Relaxed structures: Fm-3m Al(100) on P4/mmm SrNb4O6(001)

9 cells of Al(100) on 4 of SrNb4O6(001), with [01-1] along [100]; the film is strained by −1.4% and −1.4% in the plane and +1.7% along its normal. The learned potential PET-MAD placed the film on the substrate, for up to three pairs of terminations. DFT then relaxed up to 6 Å on each side of the interface, with the rest of the substrate held and the rest of the film rigid, and the same atoms of each slab alone.

The interface (Al54Nb32O48Sr8), relaxed in r2SCAN+rVV10:
142
Lattice="8.324 0 0 0 8.324 0 0 0 40.32" pbc="T T F"
O 2.052 2.064 6.648
O 6.214 2.064 6.648
O 2.052 6.226 6.648
O 6.214 6.226 6.648
Sr 0.02 0.005 6.999
Sr 4.182 0.005 6.999
Sr 0.02 4.167 6.999
Sr 4.182 4.167 6.999
Nb 2.083 2.081 8.589
O 4.159 2.083 8.589
Nb 6.245 2.081 8.589
O 8.321 2.083 8.589
O 2.088 4.158 8.588
O 6.25 4.158 8.588
Nb 2.083 6.242 8.589
O 4.159 6.245 8.589
Nb 6.245 6.242 8.589
O 8.321 6.245 8.589
O 2.088 8.32 8.588
O 6.25 8.32 8.588
O 2.071 2.074 10.54
O 6.233 2.074 10.54
O 2.071 6.236 10.54
O 6.233 6.236 10.54
Sr 0.007 0.004 10.765
Sr 4.169 0.004 10.765
Sr 0.007 4.167 10.765
Sr 4.169 4.167 10.765
O 2.081 0 12.479
O 6.243 0 12.479
O 0 2.081 12.479
O 4.162 2.081 12.479
O 2.081 4.162 12.479
O 6.243 4.162 12.479
O 0 6.243 12.479
O 4.162 6.243 12.479
Nb 2.081 2.081 12.657
Nb 6.243 2.081 12.657
Nb 2.081 6.243 12.657
Nb 6.243 6.243 12.657
Nb 2.081 0 14.604
Nb 6.243 0 14.604
Nb 0 2.081 14.604
Nb 4.162 2.081 14.604
Nb 2.081 4.162 14.604
Nb 6.243 4.162 14.604
Nb 0 6.243 14.604
Nb 4.162 6.243 14.604
O 0 0 14.695
O 4.162 0 14.695
O 0 4.162 14.695
O 4.162 4.162 14.695
O 0 2.074 16.694
Nb 2.088 2.074 16.745
Nb 6.236 2.073 16.746
O 2.088 4.162 16.694
O 6.236 4.162 16.694
O 0.001 6.25 16.694
Nb 6.237 6.25 16.745
Nb 2.089 6.251 16.747
O 2.087 0 16.759
O 6.238 0 16.759
O 4.162 2.075 16.759
O 4.163 6.249 16.759
O 0.001 4.162 18.7
O 0.001 0 18.785
Nb 0 2.083 18.815
Nb 2.081 4.162 18.815
O 4.163 4.162 18.785
Nb 6.246 4.162 18.815
Nb 0 6.242 18.815
O 4.163 0 18.878
Nb 6.246 0.001 18.937
Nb 4.163 2.083 18.938
Nb 4.161 6.242 18.937
Nb 2.08 8.323 18.937
O 0.001 2.135 20.83
O 2.027 4.162 20.83
O 6.298 4.163 20.83
O 0.001 6.189 20.83
Nb 2.021 2.143 20.877
Nb 6.306 2.143 20.877
Nb 2.021 6.182 20.877
Nb 6.306 6.182 20.877
O 1.941 0 21.044
O 6.385 0.001 21.043
O 4.163 2.223 21.044
O 4.163 6.102 21.044
Al 1.453 0.001 22.944
Al 6.879 0.001 22.943
Al 4.165 2.714 22.944
Al 4.164 5.612 22.944
Al 1.453 2.715 23.585
Al 6.879 2.714 23.584
Al 1.453 5.613 23.585
Al 6.878 5.613 23.585
Al 4.167 0.001 23.664
Al 0.005 1.345 25.434
Al 2.824 4.164 25.433
Al 5.511 4.164 25.434
Al 0.005 6.983 25.433
Al 2.777 1.393 25.502
Al 5.559 1.393 25.503
Al 0.005 4.164 25.471
Al 2.776 6.935 25.502
Al 5.559 6.935 25.503
Al 1.391 0.002 27.421
Al 6.945 0.002 27.421
Al 1.395 2.775 27.43
Al 4.168 2.78 27.421
Al 6.941 2.775 27.43
Al 4.168 5.549 27.421
Al 1.395 5.554 27.43
Al 6.941 5.554 27.43
Al 4.168 0.002 27.458
Al 0.006 1.39 29.42
Al 2.781 1.39 29.42
Al 5.556 1.39 29.42
Al 0.006 4.165 29.42
Al 2.781 4.165 29.42
Al 5.556 4.165 29.42
Al 0.006 6.939 29.42
Al 2.781 6.939 29.42
Al 5.556 6.939 29.42
Al 1.391 0.002 31.457
Al 4.166 0.002 31.457
Al 6.941 0.002 31.457
Al 1.391 2.776 31.457
Al 4.166 2.776 31.457
Al 6.941 2.776 31.457
Al 1.391 5.551 31.457
Al 4.166 5.551 31.457
Al 6.941 5.551 31.457
Al 0.005 1.387 33.507
Al 2.779 1.387 33.507
Al 5.554 1.387 33.507
Al 0.005 4.162 33.507
Al 2.779 4.162 33.507
Al 5.554 4.162 33.507
Al 0.005 6.937 33.507
Al 2.779 6.937 33.507
Al 5.554 6.937 33.507

The strained slab of Fm-3m Al(100) alone (Al54), relaxed in r2SCAN+rVV10:
54
Lattice="8.324 0 0 0 8.324 0 0 0 24" pbc="T T F"
Al 1.409 0.009 7.103
Al 4.184 0.009 7.103
Al 6.958 0.009 7.103
Al 1.409 2.783 7.103
Al 4.184 2.783 7.103
Al 6.958 2.783 7.103
Al 1.409 5.558 7.103
Al 4.184 5.558 7.103
Al 6.958 5.558 7.103
Al 0.022 1.396 9.082
Al 2.796 1.396 9.082
Al 5.571 1.396 9.082
Al 0.022 4.171 9.082
Al 2.796 4.171 9.082
Al 5.571 4.171 9.082
Al 0.022 6.946 9.082
Al 2.796 6.946 9.082
Al 5.571 6.946 9.082
Al 1.409 0.009 11.002
Al 4.184 0.009 11.002
Al 6.958 0.009 11.002
Al 1.409 2.784 11.002
Al 4.184 2.784 11.002
Al 6.958 2.784 11.002
Al 1.409 5.559 11.002
Al 4.184 5.559 11.002
Al 6.958 5.559 11.002
Al 0.022 1.397 13.018
Al 2.796 1.397 13.018
Al 5.571 1.397 13.018
Al 0.022 4.171 13.018
Al 2.796 4.171 13.018
Al 5.571 4.171 13.018
Al 0.022 6.946 13.018
Al 2.796 6.946 13.018
Al 5.571 6.946 13.018
Al 1.407 0.008 15.055
Al 4.182 0.008 15.055
Al 6.956 0.008 15.055
Al 1.407 2.783 15.055
Al 4.182 2.783 15.055
Al 6.956 2.783 15.055
Al 1.407 5.558 15.055
Al 4.182 5.558 15.055
Al 6.956 5.558 15.055
Al 0.02 1.394 17.105
Al 2.795 1.394 17.105
Al 5.569 1.394 17.105
Al 0.02 4.169 17.105
Al 2.795 4.169 17.105
Al 5.569 4.169 17.105
Al 0.02 6.944 17.105
Al 2.795 6.944 17.105
Al 5.569 6.944 17.105

The interface (Al54Nb32O48Sr8), relaxed in r2SCAN+rVV10:
142
Lattice="8.324 0 0 0 8.324 0 0 0 40.96" pbc="T T F"
O 2.076 0.003 6.751
O 6.238 0.003 6.751
O -0.001 2.082 6.753
O 4.161 2.082 6.753
O 2.076 4.165 6.751
O 6.238 4.165 6.751
O -0.001 6.244 6.753
O 4.161 6.244 6.753
Nb 2.085 2.088 6.88
Nb 6.247 2.088 6.88
Nb 2.085 6.25 6.88
Nb 6.247 6.25 6.88
Nb 4.161 2.081 8.788
Nb 8.323 2.081 8.788
Nb 2.083 4.154 8.789
Nb 6.245 4.154 8.789
Nb 4.161 6.243 8.788
Nb 8.323 6.243 8.788
Nb 2.083 8.316 8.789
Nb 6.245 8.316 8.789
O 0.001 0.001 8.96
O 4.163 0.001 8.96
O 0.001 4.163 8.96
O 4.163 4.163 8.96
O 2.081 0 10.986
O 6.243 0 10.986
O 0 2.081 10.986
Nb 2.081 2.081 10.986
O 4.162 2.081 10.986
Nb 6.243 2.081 10.986
O 2.081 4.162 10.986
O 6.243 4.162 10.986
O 0 6.243 10.986
Nb 2.081 6.243 10.986
O 4.162 6.243 10.986
Nb 6.243 6.243 10.986
O 0 0 13.022
O 4.162 0 13.022
O 0 4.162 13.022
O 4.162 4.162 13.022
Nb 2.081 0 13.113
Nb 6.243 0 13.113
Nb 0 2.081 13.113
Nb 4.162 2.081 13.113
Nb 2.081 4.162 13.113
Nb 6.243 4.162 13.113
Nb 0 6.243 13.113
Nb 4.162 6.243 13.113
Nb 2.081 2.081 15.06
Nb 6.243 2.081 15.06
Nb 2.081 6.243 15.06
Nb 6.243 6.243 15.06
O 2.081 0 15.238
O 6.243 0 15.238
O 0 2.081 15.238
O 4.162 2.081 15.238
O 2.081 4.162 15.238
O 6.243 4.162 15.238
O 0 6.243 15.238
O 4.162 6.243 15.238
Sr 0.002 0.016 17.075
Sr 4.208 0.036 17.067
O 6.091 2.09 17.143
Sr 4.208 4.131 17.062
Sr 8.323 4.147 17.069
O 2.254 2.086 17.158
O 1.936 6.235 17.186
O 6.34 6.232 17.158
O 0.026 2.086 18.772
O 4.15 6.242 18.901
O 6.284 0 19.059
Nb 2.121 2.082 19.123
Nb 6.286 2.082 19.113
O 2.124 4.176 19.134
O 6.285 4.163 19.088
Nb 2.118 6.244 19.081
Nb 6.302 6.245 19.122
O 2.124 8.31 19.112
O 4.194 2.082 19.327
O 0.029 6.244 19.308
Sr 0.041 0.139 20.937
O 1.683 2.066 20.947
O 6.661 2.063 20.944
Sr 0.043 4.005 20.933
Sr 4.243 4.289 20.895
Sr 4.244 8.215 20.898
O 5.893 6.26 20.957
O 2.355 6.255 21.117
Al 2.216 6.251 22.935
Al 2.269 0.512 24.027
Al 2.271 3.669 24.027
Al 4.838 6.255 24.04
Al 7.981 6.255 24.015
Al 5.051 0.713 24.106
Al 5.056 3.474 24.107
Al 7.81 0.71 24.174
Al 7.812 3.475 24.174
Al 0.917 2.092 26.042
Al 3.631 2.092 26.027
Al 6.424 4.897 26.039
Al 6.423 7.612 26.038
Al 6.422 2.092 26.072
Al 0.899 4.889 26.084
Al 3.637 4.882 26.091
Al 0.898 7.619 26.086
Al 3.637 7.627 26.091
Al 2.27 0.706 28.012
Al 5.037 0.698 27.982
Al 7.825 0.7 27.979
Al 2.27 3.478 28.012
Al 5.037 3.487 27.982
Al 7.825 3.485 27.978
Al 2.27 6.254 28.014
Al 5.043 6.254 28.016
Al 7.814 6.254 28.01
Al 0.882 2.092 29.997
Al 3.656 2.092 29.997
Al 6.431 2.092 29.997
Al 0.882 4.867 29.997
Al 3.656 4.867 29.997
Al 6.431 4.867 29.997
Al 0.882 7.642 29.997
Al 3.656 7.642 29.997
Al 6.431 7.642 29.997
Al 2.267 0.704 32.034
Al 5.042 0.704 32.034
Al 7.816 0.704 32.034
Al 2.267 3.479 32.034
Al 5.042 3.479 32.034
Al 7.816 3.479 32.034
Al 2.267 6.253 32.034
Al 5.042 6.253 32.034
Al 7.816 6.253 32.034
Al 0.88 2.09 34.084
Al 3.655 2.09 34.084
Al 6.43 2.09 34.084
Al 0.88 4.865 34.084
Al 3.655 4.865 34.084
Al 6.43 4.865 34.084
Al 0.88 7.639 34.084
Al 3.655 7.639 34.084
Al 6.43 7.639 34.084
